Relaxed structures from a DFT study of interstitial F in a stack of amorphous SiO2 between W(110) electrodes with 1.8 more O per nm²

They can include metastable forms and reference structures, such as a clean host or a free molecule. Learned potentials proposed many of the starting structures, and made any amorphous part.

A periodic cell (FO88Si42W80), relaxed in r2SCAN:
211
Lattice="10.3903 0 0 -0.9665 10.9352 0 -0.2517 0.1854 28.5245" pbc="T T T"
W 4.743 1.233 0.044
W 7.144 3.41 0.019
W 4.34 6.81 -0.001
W 1.366 10.192 0.009
W 9.17 10.773 0.042
W 9.827 2.646 0.061
W 1.878 4.678 0.077
W 6.991 6.121 0.094
W 1.543 7.507 0.073
W 9.426 8.034 0.091
W 4.081 9.547 0.073
W 3.531 0.317 2.208
W 0.901 0.956 2.221
W 8.619 1.659 2.183
W 5.97 2.376 2.224
W 3.323 3.029 2.224
W 0.65 3.681 2.221
W 8.401 4.38 2.217
W 5.712 5.08 2.215
W 3.077 5.77 2.22
W 0.426 6.412 2.236
W 8.159 7.098 2.203
W 5.483 7.821 2.226
W 2.836 8.515 2.226
W 0.183 9.167 2.242
W 7.899 9.846 2.192
W 5.246 10.568 2.257
W 9.598 5.422 4.442
W 6.705 8.835 4.442
W 7.41 0.642 4.462
W 4.757 1.324 4.477
W 2.11 2.002 4.459
W 9.834 2.679 4.477
W 7.174 3.365 4.453
W 4.505 4.061 4.472
W 1.861 4.734 4.472
W 6.937 6.092 4.461
W 4.271 6.796 4.451
W 1.631 7.466 4.465
W 9.364 8.155 4.461
W 4.024 9.541 4.473
W 1.379 10.209 4.464
W 9.112 10.893 4.453
W 3.563 0.29 6.728
W 0.89 0.969 6.71
W 8.627 1.666 6.72
W 3.311 3.039 6.728
W 0.641 3.713 6.685
W 8.378 4.388 6.702
W 5.727 5.077 6.687
W 3.045 5.764 6.747
W 0.423 6.425 6.733
W 8.157 7.14 6.661
W 5.47 7.821 6.658
W 2.831 8.505 6.689
W 0.197 9.144 6.699
W 7.928 9.889 6.673
W 5.249 10.562 6.736
W 5.955 2.354 6.76
W 4.252 6.881 8.747
W 1.987 2.009 8.838
W 9.602 5.431 8.82
W 6.961 6.13 8.841
W 6.719 8.8 8.807
W 9.754 2.631 8.889
W 7.178 3.405 8.857
W 9.363 8.164 8.9
W 1.458 10.139 8.865
W 9.143 10.804 8.87
W 7.376 0.616 9.043
W 4.743 1.332 9.041
W 1.884 4.696 8.972
W 4.1 9.491 8.955
W 4.469 4.048 9.062
W 1.652 7.55 9.171
O 2.998 0.709 10.048
O 6.218 4.647 10.329
O 0.418 1.501 10.368
O 8.256 2.551 10.484
F 0.361 4.932 10.529
O 4.539 2.666 10.732
O 3.214 4.773 10.67
Si 6.068 9.916 10.935
Si 7.57 7.802 10.953
O 1.427 7.398 11.098
O 9.231 7.574 11.238
O 4.422 9.673 11.389
Si 6.911 5.587 11.551
Si 3.467 3.487 11.664
Si 0.746 1.901 11.943
O 2.104 2.735 12.02
O 6.937 8.932 12.02
Si 8.398 3.057 12.052
Si 0.211 7.561 12.147
O 8.075 4.636 12.169
O 9.916 2.788 12.499
O 5.752 5.893 12.631
O 0.162 9.005 12.838
O 0.879 0.609 12.858
Si 3.867 10.046 12.882
O 2.319 10.447 12.894
O 7.383 2.283 13.013
O 4.066 3.944 13.086
O 5.641 0.418 13.326
O 0.277 6.515 13.418
Si 0.806 10.337 13.423
Si 4.861 5.174 13.761
O 4.194 8.834 13.889
Si 6.788 1.23 14.071
O 3.886 6.257 14.418
O 7.94 0.221 14.599
O 5.787 4.611 14.926
Si 3.599 7.756 14.917
O 1.998 7.866 14.911
Si 0.665 6.946 14.951
O 0.701 10.343 15.034
O 6.12 2.008 15.322
O -0.441 7.942 15.569
Si 6.107 3.476 15.999
O 0.896 5.755 16.006
Si -0.143 9.447 16.093
Si 7.535 11.017 16.109
O 8.79 10.063 16.256
O 7.621 3.836 16.447
O 4.178 8.07 16.387
O 8.929 1.532 16.606
O -0.111 3.611 16.932
O 6.391 10.413 17.05
Si 8.812 3.012 17.162
O 5.007 3.475 17.184
Si 0.936 4.775 17.287
O 2.461 4.255 17.427
O 0.659 9.434 17.486
O 5.104 0.347 18.021
Si 4.167 7.879 17.991
Si 3.707 3.54 18.161
O 4.844 6.444 18.281
Si 5.505 10.479 18.364
O 3.23 2.062 18.608
O 2.645 8.043 18.553
O 8.381 2.969 18.703
O 0.439 5.393 18.714
O 5.103 8.962 18.748
Si 1.456 9.128 18.846
Si 4.039 0.789 19.169
O 2.067 10.501 19.447
O 4.175 4.311 19.515
O 6.735 4.981 19.544
O 7.199 0.288 19.614
Si 5.216 5.552 19.583
Si 7.79 3.808 19.939
O 0.416 8.583 19.952
Si 0.198 5.012 20.282
O 4.911 1.16 20.491
O 9.091 4.481 20.611
O 1.332 3.931 20.73
Si 6.504 1.179 20.797
O 7.042 2.709 20.857
O 4.968 6.47 20.876
O 0.363 6.305 21.209
Si 0.26 7.891 21.405
O 4.092 8.753 21.99
Si 5.087 7.468 22.133
O 9.234 8.294 22.07
O 6.839 0.513 22.228
Si 1.949 3.637 22.202
O 2.866 2.304 22.298
O 6.64 7.86 22.306
O 1.487 8.278 22.369
O 2.375 10.709 22.567
O 2.862 4.875 22.673
O 9.253 1.472 22.823
Si 2.748 9.167 22.817
Si 7.962 8.411 23.056
O 0.68 3.421 23.201
Si 8.048 0.479 23.292
Si 2.82 1.073 23.362
O 4.576 6.698 23.446
O 7.682 9.94 23.455
O 1.248 0.935 23.809
Si 0.062 2.043 23.774
Si 3.762 5.392 23.899
O 4.873 4.307 24.36
O 8.275 7.617 24.435
O 2.986 8.912 24.394
O 3.739 1.256 24.687
O 7.528 0.995 24.751
O 7.352 3.603 24.93
O 2.806 5.746 25.133
O 9.721 2.365 25.195
Si 6.07 4.453 25.429
Si 8.129 2.307 25.484
O 6.542 6.002 25.561
Si 7.901 6.861 25.801
Si 2.559 8.872 25.933
Si 3.374 1.034 26.292
O 1.565 7.614 26.309
O 1.81 10.297 26.3
O 1.923 1.859 26.428
O 9.104 5.94 26.367
Si 2.186 6.001 26.611
O 3.894 8.584 26.846
O 5.572 3.897 26.867
O 7.942 2.32 27.127
O 7.55 7.879 27.077
O 7.3 10.593 27.363
W 1.796 2.181 28.302
W 9.404 5.523 28.263
W 7.098 0.833 28.512
W 4.265 4.347 28.497
W 6.463 9.091 28.507

A periodic cell (FO88Si42W80), relaxed in r2SCAN:
211
Lattice="10.3903 0 0 -0.9665 10.9352 0 -0.2517 0.1854 28.5245" pbc="T T T"
W 4.746 1.243 0.043
W 7.146 3.428 0.027
W 4.34 6.821 0.006
W 1.364 10.201 0.01
W 9.168 10.785 0.049
W 9.832 2.658 0.069
W 1.878 4.69 0.082
W 6.995 6.136 0.102
W 1.543 7.517 0.077
W 9.426 8.046 0.096
W 4.077 9.559 0.078
W 3.529 0.331 2.207
W 0.901 0.97 2.223
W 8.617 1.675 2.188
W 5.969 2.391 2.228
W 3.322 3.045 2.224
W 0.649 3.696 2.226
W 8.4 4.397 2.227
W 5.713 5.096 2.225
W 3.079 5.785 2.229
W 0.423 6.427 2.242
W 8.154 7.113 2.211
W 5.483 7.835 2.235
W 2.835 8.529 2.23
W 0.179 9.178 2.247
W 7.897 9.861 2.197
W 5.247 10.581 2.258
W 7.409 0.656 4.467
W 4.753 1.339 4.474
W 2.108 2.018 4.456
W 9.83 2.697 4.481
W 7.17 3.382 4.459
W 4.51 4.077 4.48
W 1.861 4.754 4.48
W 9.594 5.437 4.451
W 6.937 6.108 4.48
W 4.273 6.812 4.463
W 1.627 7.478 4.471
W 9.358 8.167 4.474
W 6.703 8.847 4.453
W 4.023 9.553 4.477
W 1.376 10.223 4.463
W 9.107 10.908 4.453
W 3.563 0.306 6.719
W 0.888 0.982 6.704
W 8.629 1.687 6.714
W 3.304 3.051 6.724
W 0.646 3.733 6.684
W 8.37 4.42 6.721
W 5.719 5.089 6.715
W 3.061 5.771 6.747
W 8.153 7.151 6.695
W 5.483 7.827 6.686
W 2.834 8.514 6.686
W 0.183 9.164 6.69
W 7.927 9.905 6.687
W 5.244 10.577 6.732
W 5.954 2.365 6.755
W 0.42 6.446 6.757
W 1.988 1.995 8.827
W 7.164 3.406 8.842
W 4.243 6.894 8.774
W 6.738 8.866 8.819
W 9.748 2.658 8.881
W 9.579 5.408 8.852
W 1.452 10.158 8.854
W 9.161 10.803 8.881
W 7.363 0.657 9.043
W 4.73 1.346 9.042
W 4.443 4.016 9.045
W 1.873 4.705 8.981
W 7.028 6.212 8.979
W 1.636 7.541 9.018
W 9.407 8.233 8.961
W 4.085 9.48 8.951
O 3.002 0.692 10.054
O 0.44 1.542 10.342
O 6.154 4.568 10.282
O 8.237 2.479 10.459
F 0.394 4.824 10.534
O 4.544 2.629 10.746
O 3.19 4.727 10.67
O 0.437 7.404 10.69
Si 5.907 10.018 10.895
Si 7.586 7.94 11.024
O 4.267 9.762 11.339
Si 6.944 5.529 11.434
Si 3.484 3.457 11.676
Si 0.761 1.892 11.935
Si 8.409 3.005 12.024
O 6.715 9.021 11.969
O 2.144 2.677 12.083
O 8.057 4.568 12.118
O 8.665 7.397 12.173
Si -0.113 7.498 12.229
O 9.938 2.798 12.463
O 5.853 5.914 12.57
O 0.792 0.557 12.803
O 0.272 8.96 12.753
Si 3.801 10.105 12.872
O 7.446 2.215 13.015
O 2.279 10.575 12.95
O 4.127 3.98 13.053
O 5.653 0.429 13.293
O 0.437 6.471 13.39
Si 0.759 10.327 13.397
Si 4.95 5.208 13.705
O 4.129 8.874 13.847
Si 6.807 1.195 14.073
O 3.978 6.301 14.352
O 7.912 0.147 14.617
O 5.846 4.622 14.885
Si 0.728 6.894 14.944
Si 3.646 7.77 14.905
O 2.048 7.824 15.013
O 0.621 10.306 15.003
O 6.141 2.005 15.302
O -0.424 7.877 15.505
Si 6.153 3.483 15.96
O 0.894 5.68 15.981
Si -0.169 9.376 16.071
Si 7.563 10.995 16.109
O 8.752 9.959 16.265
O 7.683 3.815 16.386
O 4.282 8.086 16.354
O 9.046 1.522 16.496
Si 8.828 2.961 17.142
O -0.096 3.595 17.077
O 6.433 10.508 17.12
O 5.054 3.491 17.151
Si 0.974 4.766 17.306
O 2.501 4.246 17.403
O 0.644 9.369 17.459
Si 4.222 7.883 17.959
O 5.117 0.312 18.056
Si 3.752 3.534 18.131
O 4.865 6.433 18.256
Si 5.53 10.476 18.416
O 2.694 8.07 18.499
O 3.266 2.059 18.573
O 8.247 2.832 18.635
O 0.54 5.458 18.72
O 5.171 8.936 18.74
Si 1.468 9.105 18.815
Si 4.032 0.777 19.169
O 2.031 10.504 19.412
O 4.209 4.298 19.492
O 6.761 4.965 19.513
Si 5.244 5.545 19.559
O 7.183 0.25 19.704
Si 7.776 3.744 19.878
O 0.459 8.53 19.937
Si 0.219 5.005 20.254
O 4.879 1.149 20.509
O 9.133 4.378 20.468
O 1.364 3.945 20.723
Si 6.468 1.178 20.841
O 7.021 2.705 20.86
O 4.993 6.464 20.852
O 0.265 6.276 21.229
Si 0.257 7.871 21.4
O 4.097 8.742 21.984
Si 5.101 7.459 22.114
O 9.25 8.339 22.071
Si 1.953 3.628 22.2
O 6.784 0.547 22.292
O 2.857 2.286 22.295
O 6.654 7.854 22.29
O 1.504 8.223 22.356
O 2.342 10.677 22.562
O 2.863 4.86 22.688
O 9.229 1.47 22.835
Si 2.746 9.141 22.811
Si 7.965 8.422 23.05
O 0.669 3.412 23.18
Si 8.022 0.486 23.321
Si 2.805 1.052 23.356
O 4.589 6.684 23.425
O 7.649 9.941 23.458
O 1.233 0.928 23.807
Si 0.051 2.04 23.77
Si 3.771 5.389 23.902
O 4.878 4.305 24.369
O 8.279 7.625 24.429
O 2.985 8.899 24.39
O 3.731 1.238 24.676
O 7.532 0.997 24.789
O 7.358 3.612 24.938
O 2.825 5.763 25.138
O 9.727 2.376 25.196
Si 6.075 4.461 25.435
Si 8.138 2.319 25.498
O 6.544 6.012 25.558
Si 7.901 6.874 25.799
Si 2.565 8.873 25.932
Si 3.378 1.034 26.287
O 1.569 7.618 26.315
O 1.813 10.297 26.3
O 1.932 1.865 26.429
O 9.102 5.952 26.37
Si 2.194 6.007 26.614
O 3.899 8.593 26.847
O 5.576 3.91 26.875
O 7.951 2.342 27.139
O 7.548 7.891 27.075
O 7.299 10.606 27.369
W 1.796 2.195 28.301
W 9.404 5.54 28.265
W 7.102 0.849 28.521
W 4.266 4.363 28.502
W 6.462 9.103 28.51

A periodic cell (FO88Si42W80), relaxed in r2SCAN:
211
Lattice="10.3903 0 0 -0.9665 10.9352 0 -0.2517 0.1854 28.5245" pbc="T T T"
W 7.154 3.4 0.025
W 4.35 6.801 -0.002
W 1.379 10.181 0.018
W 9.179 10.757 0.048
W 4.755 1.224 0.053
W 9.842 2.63 0.064
W 1.889 4.669 0.087
W 7 6.11 0.095
W 1.556 7.494 0.082
W 9.437 8.023 0.098
W 4.091 9.532 0.077
W 3.543 0.304 2.212
W 0.915 0.943 2.228
W 8.632 1.649 2.187
W 5.983 2.364 2.232
W 3.337 3.02 2.232
W 0.662 3.667 2.224
W 8.411 4.369 2.22
W 5.724 5.072 2.219
W 3.092 5.758 2.231
W 0.438 6.4 2.242
W 8.168 7.087 2.206
W 5.494 7.81 2.234
W 2.849 8.501 2.233
W 7.912 9.836 2.197
W 0.197 9.154 2.251
W 5.26 10.554 2.261
W 9.61 5.409 4.44
W 7.425 0.631 4.472
W 4.773 1.312 4.482
W 2.123 1.985 4.461
W 9.846 2.663 4.477
W 7.185 3.359 4.46
W 4.519 4.05 4.486
W 1.88 4.724 4.475
W 6.948 6.081 4.464
W 4.284 6.784 4.468
W 1.647 7.451 4.476
W 9.374 8.146 4.458
W 6.71 8.82 4.454
W 4.036 9.528 4.476
W 1.395 10.193 4.477
W 9.122 10.877 4.457
W 3.579 0.27 6.729
W 0.904 0.954 6.723
W 8.641 1.665 6.727
W 3.333 3.017 6.73
W 0.662 3.695 6.662
W 8.387 4.373 6.706
W 5.72 5.089 6.715
W 0.422 6.416 6.704
W 8.171 7.134 6.659
W 5.487 7.812 6.663
W 2.852 8.465 6.72
W 0.217 9.127 6.708
W 7.95 9.884 6.678
W 5.265 10.553 6.733
W 5.976 2.337 6.77
W 3.068 5.76 6.779
W 2.009 1.961 8.823
W 9.635 5.363 8.798
W 6.968 6.135 8.826
W 6.756 8.811 8.803
W 9.795 2.685 8.932
W 7.189 3.402 8.875
W 1.818 4.691 8.893
W 9.382 8.136 8.906
W 4.128 9.48 8.913
W 1.484 10.102 8.878
W 9.157 10.776 8.885
W 4.48 3.993 9.035
W 4.302 6.879 8.988
W 7.412 0.609 9.057
W 4.764 1.335 9.055
W 1.619 7.452 9.168
O 3.015 0.677 10.047
O 0.458 1.482 10.351
O 6.267 4.671 10.355
O 8.261 2.46 10.48
O 3.042 4.586 10.574
O 4.577 2.639 10.743
F 4.475 6.751 10.908
Si 6.047 9.888 10.934
Si 7.583 7.797 10.971
O 1.431 7.323 11.11
O 9.243 7.589 11.287
O 4.411 9.698 11.404
Si 7.025 5.568 11.568
Si 3.467 3.432 11.651
Si 0.783 1.841 11.939
O 8.364 4.694 11.911
Si 8.488 3.09 12
O 6.918 8.923 12.024
O 2.185 2.586 12.099
Si 0.239 7.541 12.172
O 9.986 2.775 12.472
O 0.791 0.534 12.84
O 6.188 5.601 12.931
O 0.265 8.983 12.855
Si 3.866 10.225 12.853
O 2.307 10.592 12.869
O 4.068 4.067 12.99
O 5.638 0.653 13.114
O 7.427 2.512 13.053
Si 0.821 10.355 13.427
O 0.302 6.519 13.466
Si 4.87 5.234 13.757
Si 6.74 1.396 13.998
O 3.992 6.542 14.003
O 4.203 9.165 14.012
O 7.83 0.321 14.532
Si 3.657 7.883 14.812
O 2.052 7.927 14.878
Si 0.727 7.004 14.976
O 0.729 10.383 15.039
O 5.983 2.112 15.234
O 5.28 4.696 15.206
O -0.393 7.991 15.597
Si 8.467 0.192 16.018
Si 5.921 3.508 16.054
O 1.023 5.841 16.053
Si -0.168 9.521 16.086
O 8.752 10.151 16.125
O 4.265 7.953 16.299
O 8.923 1.667 16.433
O 7.465 3.913 16.362
O -0.266 3.817 16.881
O 6.383 10.569 17.019
Si 8.696 3.116 17.056
O 4.972 3.325 17.349
Si 0.923 4.814 17.296
O 2.385 4.131 17.448
O 0.571 9.543 17.519
Si 4.173 7.857 17.904
O 5.054 0.328 18.059
Si 3.626 3.476 18.254
O 4.783 6.414 18.288
Si 5.49 10.491 18.33
O 2.633 8.088 18.399
O 8.241 2.961 18.587
O 5.138 8.941 18.623
O 3.156 2.013 18.749
O 0.49 5.425 18.744
Si 1.433 9.12 18.815
Si 4.012 0.742 19.239
O 2.059 10.438 19.516
O 7.18 0.235 19.618
O 4.073 4.326 19.57
O 6.661 4.947 19.558
Si 5.15 5.54 19.6
Si 7.738 3.772 19.881
O 0.427 8.48 19.905
Si 0.181 4.991 20.284
O 4.911 1.106 20.543
O 9.073 4.421 20.509
Si 6.509 1.134 20.805
O 7.049 2.662 20.831
O 1.31 3.914 20.753
O 4.951 6.486 20.881
O 0.283 6.26 21.256
Si 0.255 7.858 21.389
O 4.106 8.764 22.007
Si 5.094 7.472 22.143
O 9.247 8.32 22.062
O 6.865 0.485 22.238
Si 1.946 3.63 22.218
O 2.863 2.296 22.314
O 6.651 7.855 22.312
O 1.507 8.247 22.32
O 2.353 10.693 22.578
O 2.865 4.87 22.678
O 9.265 1.462 22.844
Si 2.741 9.153 22.811
Si 7.979 8.405 23.058
O 0.686 3.417 23.23
Si 8.064 0.464 23.31
Si 2.821 1.063 23.376
O 4.581 6.696 23.453
O 7.697 9.926 23.486
O 1.254 0.929 23.836
Si 0.07 2.037 23.798
Si 3.768 5.388 23.903
O 4.882 4.305 24.361
O 8.3 7.593 24.427
O 2.957 8.887 24.39
O 3.752 1.241 24.694
O 7.533 0.984 24.763
O 7.359 3.594 24.936
O 2.812 5.736 25.14
O 9.726 2.356 25.217
Si 6.079 4.447 25.431
Si 8.133 2.297 25.495
O 6.556 5.996 25.564
Si 7.919 6.849 25.8
Si 2.561 8.859 25.936
Si 3.387 1.023 26.3
O 1.571 7.602 26.322
O 1.819 10.287 26.311
O 1.939 1.852 26.436
O 9.117 5.923 26.371
Si 2.207 5.993 26.623
O 3.904 8.579 26.839
O 5.582 3.892 26.869
O 7.947 2.309 27.137
O 7.569 7.871 27.074
O 7.311 10.585 27.368
W 1.81 2.171 28.31
W 9.416 5.512 28.265
W 7.106 0.82 28.518
W 4.279 4.334 28.503
W 6.474 9.078 28.507

A periodic cell (FO88Si42W80), relaxed in r2SCAN:
211
Lattice="10.3903 0 0 -0.9665 10.9352 0 -0.2517 0.1854 28.5245" pbc="T T T"
W 4.744 1.229 0.045
W 7.144 3.406 0.016
W 1.37 10.187 0.011
W 9.169 10.765 0.041
W 9.831 2.641 0.056
W 1.878 4.673 0.077
W 6.992 6.117 0.083
W 1.546 7.504 0.072
W 9.426 8.028 0.087
W 4.079 9.542 0.073
W 3.531 0.311 2.211
W 0.901 0.947 2.223
W 8.621 1.653 2.182
W 5.971 2.37 2.22
W 3.325 3.021 2.221
W 0.651 3.673 2.215
W 8.401 4.376 2.209
W 5.713 5.077 2.208
W 3.08 5.766 2.215
W 0.426 6.41 2.231
W 8.159 7.094 2.198
W 5.486 7.82 2.221
W 2.837 8.511 2.228
W 0.185 9.162 2.244
W 7.901 9.844 2.192
W 5.248 10.564 2.258
W 7.174 3.361 4.445
W 9.595 5.414 4.427
W 4.269 6.792 4.447
W 6.704 8.829 4.445
W 7.413 0.639 4.464
W 4.759 1.316 4.478
W 2.111 1.992 4.455
W 9.835 2.668 4.473
W 4.507 4.055 4.465
W 1.864 4.723 4.453
W 6.933 6.092 4.45
W 1.629 7.461 4.468
W 9.363 8.156 4.455
W 4.027 9.534 4.471
W 1.377 10.204 4.481
W 9.116 10.883 4.464
W 3.573 0.281 6.736
W 8.631 1.663 6.713
W 3.32 3.024 6.713
W 0.651 3.7 6.657
W 8.376 4.384 6.688
W 5.726 5.074 6.676
W 3.047 5.755 6.73
W 0.422 6.414 6.681
W 8.155 7.136 6.657
W 5.464 7.818 6.661
W 2.827 8.489 6.702
W 0.2 9.138 6.736
W 7.926 9.9 6.681
W 5.25 10.558 6.737
W 0.89 0.956 6.754
W 5.969 2.345 6.751
W 4.244 6.868 8.746
W 2.031 2.006 8.831
W 7.185 3.402 8.846
W 9.639 5.38 8.787
W 6.938 6.138 8.842
W 9.355 8.06 8.826
W 6.717 8.788 8.793
W 9.78 2.71 8.911
W 1.847 4.735 8.886
W 1.496 10.071 8.901
W 4.758 1.344 9.037
W 4.47 4.01 9.042
W 4.091 9.503 8.964
W 9.093 10.846 8.955
W 7.426 0.61 9.059
W 1.621 7.435 9.22
O 3.042 0.717 10.032
O 0.45 1.56 10.333
O 6.207 4.631 10.308
F -0.069 10.003 10.447
O 8.227 2.507 10.482
O 3.166 4.753 10.624
O 4.546 2.673 10.741
Si 7.57 7.796 10.942
Si 6.074 9.896 10.93
O 1.389 7.435 11.148
O 9.194 7.547 11.322
O 4.423 9.684 11.389
Si 6.907 5.573 11.52
Si 3.46 3.501 11.648
Si 0.753 1.908 11.934
O 2.117 2.723 12.023
Si 8.393 3.047 12.036
O 6.925 8.91 12.019
O 8.081 4.63 12.131
Si 0.174 7.583 12.209
O 9.924 2.811 12.463
O 5.777 5.89 12.622
O 2.282 10.439 12.847
O 0.852 0.622 12.862
Si 3.843 10.085 12.866
O 7.402 2.29 13.034
O 0.117 8.995 12.956
O 4.044 3.992 13.063
O 5.584 0.486 13.291
Si 0.787 10.356 13.434
O 0.285 6.517 13.464
Si 4.852 5.206 13.746
O 4.186 8.909 13.909
Si 6.75 1.246 14.067
O 3.891 6.318 14.365
O 7.859 0.194 14.602
O 5.736 4.635 14.939
Si 3.609 7.8 14.914
O 2.01 7.897 14.944
Si 0.678 6.974 14.988
O 0.733 10.391 15.05
O 6.091 2.034 15.315
O -0.419 7.975 15.615
Si 6.075 3.497 16.002
O 0.916 5.78 16.037
Si -0.13 9.496 16.099
Si 7.514 11.032 16.094
O 8.799 10.116 16.207
O 4.216 8.075 16.381
O 8.885 1.571 16.544
O 7.585 3.871 16.451
O -0.145 3.643 16.922
Si 8.781 3.035 17.145
O 6.422 10.415 17.086
O 4.986 3.478 17.195
Si 0.924 4.78 17.299
O 2.435 4.228 17.442
O 0.645 9.505 17.509
O 5.119 0.35 18.041
Si 4.17 7.883 17.983
Si 3.69 3.532 18.177
O 4.828 6.441 18.284
Si 5.516 10.475 18.387
O 2.637 8.057 18.513
O 3.23 2.051 18.628
O 8.36 2.961 18.689
O 0.434 5.396 18.727
O 5.104 8.957 18.757
Si 1.457 9.141 18.846
Si 4.049 0.785 19.188
O 4.157 4.313 19.526
O 6.721 4.971 19.543
O 2.089 10.491 19.477
O 7.205 0.272 19.645
Si 5.204 5.55 19.585
Si 7.781 3.8 19.933
O 0.424 8.57 19.945
Si 0.19 5.01 20.291
O 4.917 1.163 20.51
O 9.083 4.473 20.604
O 1.324 3.928 20.739
Si 6.508 1.176 20.817
O 7.048 2.704 20.865
O 4.968 6.471 20.877
O 0.35 6.3 21.223
Si 0.262 7.89 21.403
O 4.096 8.756 21.99
Si 5.09 7.47 22.133
O 9.238 8.305 22.066
Si 1.949 3.637 22.208
O 6.837 0.516 22.251
O 2.867 2.305 22.303
O 6.644 7.861 22.306
O 1.491 8.278 22.364
O 2.377 10.709 22.57
O 2.862 4.877 22.672
O 9.255 1.471 22.835
Si 2.751 9.167 22.815
Si 7.967 8.412 23.055
O 0.684 3.421 23.212
Si 8.052 0.477 23.306
Si 2.823 1.073 23.366
O 4.577 6.7 23.446
O 7.685 9.937 23.463
O 1.252 0.934 23.815
Si 0.067 2.042 23.783
Si 3.767 5.391 23.897
O 4.882 4.306 24.348
O 8.285 7.613 24.43
O 2.988 8.91 24.392
O 3.744 1.256 24.69
O 7.535 0.988 24.766
O 7.358 3.599 24.929
O 2.815 5.737 25.136
O 9.727 2.364 25.205
Si 6.075 4.451 25.421
Si 8.135 2.305 25.489
O 6.547 6.001 25.553
Si 7.907 6.856 25.795
Si 2.566 8.869 25.931
Si 3.378 1.032 26.294
O 1.575 7.61 26.308
O 1.816 10.294 26.302
O 1.926 1.854 26.431
O 9.107 5.932 26.362
Si 2.207 6.001 26.618
O 3.904 8.585 26.841
O 5.573 3.899 26.859
O 7.944 2.317 27.131
O 7.552 7.873 27.072
O 7.302 10.589 27.363
W 1.799 2.175 28.306
W 9.408 5.52 28.258
W 7.096 0.828 28.511
W 4.268 4.344 28.486
W 4.089 6.993 28.515
W 6.464 9.085 28.505
